Relaxed crystal structures

Hg7Cd8RuSe8S8 (P1), relaxed in r2SCAN+rVV10:
{"group": "P1", "cell": {"a": 9.217, "b": 9.478, "c": 11.095, "alpha": 113.52, "beta": 76.53, "gamma": 107.19}, "sites": [["Ru", "1a", 0.5886, 0.6094, 0.8544], ["Hg", "1a", 0.1263, 0.1142, 0.3653], ["Hg", "1a", 0.7389, 0.721, 0.2198], ["Hg", "1a", 0.2653, 0.2531, 0.7528], ["Hg", "1a", 0.876, 0.8627, 0.6209], ["Hg", "1a", 0.3676, 0.3731, 0.1202], ["Hg", "1a", 0.9675, -0.0165, -0.0157], ["Hg", "1a", 0.495, 0.5059, 0.5151], ["Cd", "1a", 0.5734, 0.0605, 0.1865], ["Cd", "1a", 0.0598, 0.545, 0.6845], ["Cd", "1a", 0.7105, 0.1501, 0.5411], ["Cd", "1a", 0.206, 0.6845, 0.0567], ["Cd", "1a", 0.8222, 0.3073, 0.9226], ["Cd", "1a", 0.3238, 0.7998, 0.434], ["Cd", "1a", 0.9456, 0.4267, 0.3054], ["Cd", "1a", 0.4487, 0.926, 0.8138], ["Se", "1a", 0.4024, 0.2694, 0.2972], ["Se", "1a", 0.8479, 0.7246, 0.7968], ["Se", "1a", 0.5475, 0.3721, 0.6644], ["Se", "1a", 0.0205, 0.8797, 0.1593], ["Se", "1a", 0.6333, 0.5077, 0.0026], ["Se", "1a", 0.1507, 0.0097, 0.5474], ["Se", "1a", 0.7678, 0.6314, 0.4092], ["Se", "1a", 0.2601, 0.1188, 0.9218], ["S", "1a", 0.4788, 0.8231, 0.9866], ["S", "1a", 0.9619, 0.322, 0.479], ["S", "1a", 0.5842, 0.9385, 0.3496], ["S", "1a", 0.0918, 0.4519, 0.8597], ["S", "1a", 0.7092, 0.0687, 0.7324], ["S", "1a", 0.2075, 0.5794, 0.2351], ["S", "1a", 0.8301, 0.21, 0.1042], ["S", "1a", 0.3233, 0.702, 0.6183]]}

Hg7Cd8TaSe8S8 (P1), relaxed in r2SCAN+rVV10:
{"group": "P1", "cell": {"a": 9.502, "b": 9.505, "c": 11.228, "alpha": 114.99, "beta": 75.35, "gamma": 107.55}, "sites": [["Ta", "1a", 0.6275, 0.6215, 0.873], ["Hg", "1a", 0.1218, 0.1255, 0.3771], ["Hg", "1a", 0.7572, 0.7572, 0.253], ["Hg", "1a", 0.2473, 0.2476, 0.7541], ["Hg", "1a", 0.8772, 0.8756, 0.6188], ["Hg", "1a", 0.3752, 0.3736, 0.128], ["Hg", "1a", 0.9993, 0.0044, 0.0002], ["Hg", "1a", 0.4968, 0.5001, 0.498], ["Cd", "1a", 0.5766, 0.0493, 0.1809], ["Cd", "1a", 0.0702, 0.5466, 0.6802], ["Cd", "1a", 0.6983, 0.1746, 0.5561], ["Cd", "1a", 0.1986, 0.6727, 0.056], ["Cd", "1a", 0.8235, 0.3007, 0.9278], ["Cd", "1a", 0.3244, 0.7982, 0.4304], ["Cd", "1a", 0.9498, 0.4245, 0.3034], ["Cd", "1a", 0.4498, 0.9214, 0.8026], ["Se", "1a", 0.3991, 0.2518, 0.2914], ["Se", "1a", 0.8824, 0.749, 0.795], ["Se", "1a", 0.5278, 0.3942, 0.6784], ["Se", "1a", 0.0292, 0.8827, 0.1633], ["Se", "1a", 0.6484, 0.5152, 0.0337], ["Se", "1a", 0.1516, 0.0075, 0.5429], ["Se", "1a", 0.7717, 0.6281, 0.4145], ["Se", "1a", 0.2759, 0.1272, 0.9179], ["S", "1a", 0.4699, 0.8088, 0.9741], ["S", "1a", 0.9539, 0.3248, 0.4816], ["S", "1a", 0.5812, 0.9508, 0.3587], ["S", "1a", 0.0816, 0.4504, 0.8575], ["S", "1a", 0.7055, 0.074, 0.7322], ["S", "1a", 0.2079, 0.5744, 0.2321], ["S", "1a", 0.8295, 0.2021, 0.105], ["S", "1a", 0.3261, 0.6978, 0.609]]}

Hg7Cd8MoSe8S8 (P1), relaxed in r2SCAN+rVV10:
{"group": "P1", "cell": {"a": 9.367, "b": 9.532, "c": 11.174, "alpha": 114.41, "beta": 76.31, "gamma": 107.46}, "sites": [["Mo", "1a", 0.6055, 0.6277, 0.8713], ["Hg", "1a", 0.1247, 0.1182, 0.3691], ["Hg", "1a", 0.7459, 0.7377, 0.2368], ["Hg", "1a", 0.257, 0.2594, 0.7543], ["Hg", "1a", 0.8815, 0.8737, 0.6153], ["Hg", "1a", 0.3697, 0.3721, 0.1293], ["Hg", "1a", 0.9874, -0.0062, -0.0116], ["Hg", "1a", 0.4996, 0.5104, 0.5127], ["Cd", "1a", 0.5763, 0.0619, 0.1886], ["Cd", "1a", 0.066, 0.5481, 0.6804], ["Cd", "1a", 0.7061, 0.163, 0.5481], ["Cd", "1a", 0.1971, 0.6794, 0.059], ["Cd", "1a", 0.8223, 0.3038, 0.9257], ["Cd", "1a", 0.3243, 0.8001, 0.4326], ["Cd", "1a", 0.9487, 0.4242, 0.3033], ["Cd", "1a", 0.4487, 0.9304, 0.8086], ["Se", "1a", 0.4015, 0.2654, 0.3011], ["Se", "1a", 0.8705, 0.739, 0.7895], ["Se", "1a", 0.5416, 0.3834, 0.6722], ["Se", "1a", 0.0203, 0.8811, 0.1603], ["Se", "1a", 0.6382, 0.5064, 0.0204], ["Se", "1a", 0.1563, 0.0129, 0.5451], ["Se", "1a", 0.7718, 0.6287, 0.4107], ["Se", "1a", 0.2683, 0.1289, 0.919], ["S", "1a", 0.4624, 0.8304, 0.9882], ["S", "1a", 0.9592, 0.3219, 0.4784], ["S", "1a", 0.5827, 0.9439, 0.3535], ["S", "1a", 0.0844, 0.4535, 0.858], ["S", "1a", 0.7088, 0.0702, 0.7306], ["S", "1a", 0.2074, 0.5771, 0.2336], ["S", "1a", 0.8306, 0.2036, 0.1031], ["S", "1a", 0.3266, 0.7022, 0.614]]}

Hg7Cd8WSe8S8 (P1), relaxed in r2SCAN+rVV10:
{"group": "P1", "cell": {"a": 9.488, "b": 9.499, "c": 11.178, "alpha": 114.81, "beta": 75.45, "gamma": 107.84}, "sites": [["W", "1a", 0.6094, 0.6426, 0.8839], ["Hg", "1a", 0.1236, 0.121, 0.3738], ["Hg", "1a", 0.7488, 0.7497, 0.2483], ["Hg", "1a", 0.2573, 0.2548, 0.7533], ["Hg", "1a", 0.8777, 0.8714, 0.6205], ["Hg", "1a", 0.3824, 0.3776, 0.127], ["Hg", "1a", 0.9937, -0.0038, -0.0078], ["Hg", "1a", 0.4997, 0.5038, 0.5076], ["Cd", "1a", 0.5783, 0.0591, 0.1881], ["Cd", "1a", 0.068, 0.5463, 0.6804], ["Cd", "1a", 0.7009, 0.1748, 0.5562], ["Cd", "1a", 0.19, 0.6716, 0.0595], ["Cd", "1a", 0.8232, 0.3019, 0.9263], ["Cd", "1a", 0.3224, 0.7993, 0.4319], ["Cd", "1a", 0.9508, 0.4229, 0.3026], ["Cd", "1a", 0.4473, 0.9279, 0.8012], ["Se", "1a", 0.4009, 0.26, 0.2966], ["Se", "1a", 0.8703, 0.7359, 0.7953], ["Se", "1a", 0.5403, 0.4023, 0.6867], ["Se", "1a", 0.023, 0.8815, 0.1627], ["Se", "1a", 0.6501, 0.5163, 0.0208], ["Se", "1a", 0.1524, 0.0098, 0.5463], ["Se", "1a", 0.7732, 0.6269, 0.4119], ["Se", "1a", 0.2721, 0.1299, 0.9203], ["S", "1a", 0.4569, 0.8261, 0.9845], ["S", "1a", 0.9569, 0.3224, 0.4796], ["S", "1a", 0.5807, 0.95, 0.3593], ["S", "1a", 0.084, 0.4493, 0.8563], ["S", "1a", 0.7075, 0.0709, 0.731], ["S", "1a", 0.2098, 0.5739, 0.2322], ["S", "1a", 0.8312, 0.2013, 0.103], ["S", "1a", 0.3266, 0.6977, 0.6099]]}

Hg7Cd8IrSe8S8 (P1), relaxed in r2SCAN+rVV10:
{"group": "P1", "cell": {"a": 9.433, "b": 9.438, "c": 11.173, "alpha": 115.02, "beta": 75.29, "gamma": 107.29}, "sites": [["Ir", "1a", 0.6238, 0.627, 0.8753], ["Hg", "1a", 0.1187, 0.1239, 0.3743], ["Hg", "1a", 0.7513, 0.7469, 0.2461], ["Hg", "1a", 0.2546, 0.2516, 0.7506], ["Hg", "1a", 0.8779, 0.8738, 0.6251], ["Hg", "1a", 0.3811, 0.3758, 0.1253], ["Hg", "1a", 0.9973, -0.0004, -0.006], ["Hg", "1a", 0.4967, 0.4943, 0.5029], ["Cd", "1a", 0.5746, 0.0447, 0.1771], ["Cd", "1a", 0.0694, 0.5516, 0.6832], ["Cd", "1a", 0.696, 0.1768, 0.5576], ["Cd", "1a", 0.203, 0.6745, 0.0542], ["Cd", "1a", 0.8209, 0.3034, 0.9296], ["Cd", "1a", 0.3249, 0.7985, 0.4298], ["Cd", "1a", 0.9481, 0.4259, 0.3042], ["Cd", "1a", 0.4504, 0.9201, 0.805], ["Se", "1a", 0.3976, 0.253, 0.292], ["Se", "1a", 0.877, 0.7478, 0.7973], ["Se", "1a", 0.5301, 0.3995, 0.6835], ["Se", "1a", 0.0249, 0.8814, 0.1626], ["Se", "1a", 0.6456, 0.5168, 0.0296], ["Se", "1a", 0.1499, 0.0088, 0.5428], ["Se", "1a", 0.7694, 0.6314, 0.4168], ["Se", "1a", 0.2744, 0.129, 0.9176], ["S", "1a", 0.468, 0.8109, 0.975], ["S", "1a", 0.9534, 0.3273, 0.4833], ["S", "1a", 0.5819, 0.9513, 0.3583], ["S", "1a", 0.0812, 0.4503, 0.8579], ["S", "1a", 0.7056, 0.0744, 0.7324], ["S", "1a", 0.2073, 0.5741, 0.2319], ["S", "1a", 0.8289, 0.2023, 0.106], ["S", "1a", 0.3278, 0.6982, 0.6084]]}

Hg7Cd8PtSe8S8 (P1), relaxed in r2SCAN+rVV10:
{"group": "P1", "cell": {"a": 9.536, "b": 9.295, "c": 11.152, "alpha": 114.75, "beta": 75.82, "gamma": 107.81}, "sites": [["Pt", "1a", 0.6382, 0.679, 0.8817], ["Hg", "1a", 0.1317, 0.1235, 0.3684], ["Hg", "1a", 0.7419, 0.7552, 0.2524], ["Hg", "1a", 0.2733, 0.2619, 0.7563], ["Hg", "1a", 0.8832, 0.8814, 0.6265], ["Hg", "1a", 0.3926, 0.3919, 0.12], ["Hg", "1a", 0.9932, 0.0002, -0.0098], ["Hg", "1a", 0.5091, 0.4958, 0.5053], ["Cd", "1a", 0.5707, 0.0479, 0.1802], ["Cd", "1a", 0.0832, 0.5396, 0.6767], ["Cd", "1a", 0.6987, 0.1841, 0.5648], ["Cd", "1a", 0.1832, 0.6706, 0.0617], ["Cd", "1a", 0.8171, 0.3094, 0.9304], ["Cd", "1a", 0.3211, 0.8014, 0.4347], ["Cd", "1a", 0.9477, 0.4214, 0.3048], ["Cd", "1a", 0.4473, 0.9177, 0.8099], ["Se", "1a", 0.404, 0.2646, 0.2909], ["Se", "1a", 0.8981, 0.7389, 0.7851], ["Se", "1a", 0.5444, 0.4172, 0.6949], ["Se", "1a", 0.0165, 0.8838, 0.1649], ["Se", "1a", 0.6523, 0.532, 0.0234], ["Se", "1a", 0.1559, 0.0187, 0.5482], ["Se", "1a", 0.7772, 0.6346, 0.4147], ["Se", "1a", 0.2746, 0.1288, 0.9231], ["S", "1a", 0.4449, 0.812, 0.9887], ["S", "1a", 0.9567, 0.3193, 0.4808], ["S", "1a", 0.5772, 0.9588, 0.3657], ["S", "1a", 0.0821, 0.4413, 0.8573], ["S", "1a", 0.7033, 0.0701, 0.7354], ["S", "1a", 0.2055, 0.5727, 0.2358], ["S", "1a", 0.8258, 0.2006, 0.1043], ["S", "1a", 0.3357, 0.6952, 0.6069]]}

Hg7Cd8PtSe8S8 (P1), no spin, relaxed in r2SCAN+rVV10:
{"group": "P1", "cell": {"a": 9.689, "b": 8.916, "c": 11.385, "alpha": 114.54, "beta": 75.06, "gamma": 108.79}, "sites": [["Pt", "1a", 0.6406, 0.6566, 0.8804], ["Hg", "1a", 0.1333, 0.1128, 0.3735], ["Hg", "1a", 0.7542, 0.7912, 0.2827], ["Hg", "1a", 0.289, 0.2684, 0.7468], ["Hg", "1a", 0.871, 0.881, 0.6482], ["Hg", "1a", 0.3987, 0.3979, 0.107], ["Hg", "1a", 0.999, 1.0064, 0.9869], ["Hg", "1a", 0.5069, 0.4837, 0.4713], ["Cd", "1a", 0.5711, 0.0309, 0.171], ["Cd", "1a", 0.0904, 0.528, 0.6716], ["Cd", "1a", 0.696, 0.1989, 0.5743], ["Cd", "1a", 0.1763, 0.6632, 0.0612], ["Cd", "1a", 0.8133, 0.3236, 0.9381], ["Cd", "1a", 0.3174, 0.8016, 0.4348], ["Cd", "1a", 0.9483, 0.4154, 0.3046], ["Cd", "1a", 0.4466, 0.903, 0.8105], ["Se", "1a", 0.3995, 0.2483, 0.27], ["Se", "1a", 0.8983, 0.7244, 0.7913], ["Se", "1a", 0.5469, 0.441, 0.6768], ["Se", "1a", 0.0215, 0.8914, 0.1634], ["Se", "1a", 0.6654, 0.5691, 0.0511], ["Se", "1a", 0.1475, 0.0169, 0.5566], ["Se", "1a", 0.7868, 0.6432, 0.4237], ["Se", "1a", 0.2809, 0.129, 0.914], ["S", "1a", 0.4452, 0.7863, 0.9826], ["S", "1a", 0.9574, 0.3152, 0.4805], ["S", "1a", 0.5735, 0.9754, 0.3742], ["S", "1a", 0.0818, 0.4349, 0.8561], ["S", "1a", 0.6987, 0.0806, 0.7438], ["S", "1a", 0.2059, 0.5719, 0.2356], ["S", "1a", 0.825, 0.2018, 0.1041], ["S", "1a", 0.3391, 0.6945, 0.6029]]}

AgHg8Cd7Se8S8 (P1), relaxed in r2SCAN+rVV10:
{"group": "P1", "cell": {"a": 9.467, "b": 9.484, "c": 11.148, "alpha": 114.89, "beta": 75.37, "gamma": 107.79}, "sites": [["Hg", "1a", 0.6248, 0.6252, 0.8751], ["Hg", "1a", 0.1351, 0.1257, 0.3675], ["Hg", "1a", 0.7507, 0.7484, 0.2513], ["Hg", "1a", 0.2602, 0.2442, 0.7443], ["Hg", "1a", 0.8801, 0.8682, 0.624], ["Hg", "1a", 0.382, 0.3735, 0.1286], ["Hg", "1a", 1.0066, 0.0037, 0.0012], ["Hg", "1a", 0.4971, 0.4908, 0.4921], ["Ag", "1a", 0.5877, 0.0374, 0.1728], ["Cd", "1a", 0.0787, 0.544, 0.6771], ["Cd", "1a", 0.7048, 0.1656, 0.5505], ["Cd", "1a", 0.2059, 0.6691, 0.0496], ["Cd", "1a", 0.8315, 0.2939, 0.9283], ["Cd", "1a", 0.331, 0.7977, 0.4268], ["Cd", "1a", 0.9548, 0.419, 0.3001], ["Cd", "1a", 0.4556, 0.918, 0.8029], ["Se", "1a", 0.4114, 0.2426, 0.2831], ["Se", "1a", 0.9047, 0.752, 0.7925], ["Se", "1a", 0.5335, 0.3778, 0.6613], ["Se", "1a", 0.0279, 0.8742, 0.1634], ["Se", "1a", 0.6562, 0.5018, 0.0377], ["Se", "1a", 0.1528, 0.0018, 0.5366], ["Se", "1a", 0.7775, 0.6243, 0.4148], ["Se", "1a", 0.2831, 0.1284, 0.9143], ["S", "1a", 0.4611, 0.8203, 0.9797], ["S", "1a", 0.9625, 0.3191, 0.4782], ["S", "1a", 0.5871, 0.9447, 0.3544], ["S", "1a", 0.0895, 0.4415, 0.8515], ["S", "1a", 0.7137, 0.0686, 0.7295], ["S", "1a", 0.2136, 0.5706, 0.2286], ["S", "1a", 0.8384, 0.1956, 0.1042], ["S", "1a", 0.3362, 0.6947, 0.6037]]}

HgCdSeS (R3m), relaxed in r2SCANh:
{"group": "R3m", "cell": {"a": 4.252, "c": 20.864}, "sites": [["Hg", "3a", 0, 0, 0], ["Cd", "3a", 0, 0, 0.4921], ["Se", "3a", 0, 0, 0.6195], ["S", "3a", 0, 0, 0.1226]]}
